Relaxed surfaces of Zn5Ta17 (P2/m)

Miller indices refer to the conventional cell with roughly a = 4.5 Å, b = 3.4 Å, c = 25.0 Å, beta = 94.3°. A slab's termination, or an adsorbate's site, needn't be the most stable one. Unless it was free, the lattice is the bulk crystal's, which may come from another functional.

A (001) slab (17 Ta and 5 Zn atoms), relaxed in r2SCAN:
22
Lattice="3.3656 0 0 0 4.5609 0 0 0 37.6437" pbc="T T F"
Zn 1.683 0.015 7.535
Zn 0 2.299 7.492
Ta 1.683 2.289 9.589
Ta 0 0.008 9.66
Ta 1.683 0.008 11.911
Ta 0 2.289 11.916
Ta 0 0.006 14.248
Ta 1.683 2.287 14.296
Ta 1.683 0.004 16.597
Ta 0 2.284 16.599
Zn 0 0 18.822
Ta 1.683 2.28 18.822
Ta 0 2.277 21.045
Ta 1.683 4.557 21.046
Ta 1.683 2.274 23.348
Ta 0 4.555 23.396
Ta 0 2.272 25.727
Ta 1.683 4.553 25.732
Ta 0 4.552 27.984
Ta 1.683 2.272 28.055
Zn 1.683 4.546 30.108
Zn 0 2.262 30.151
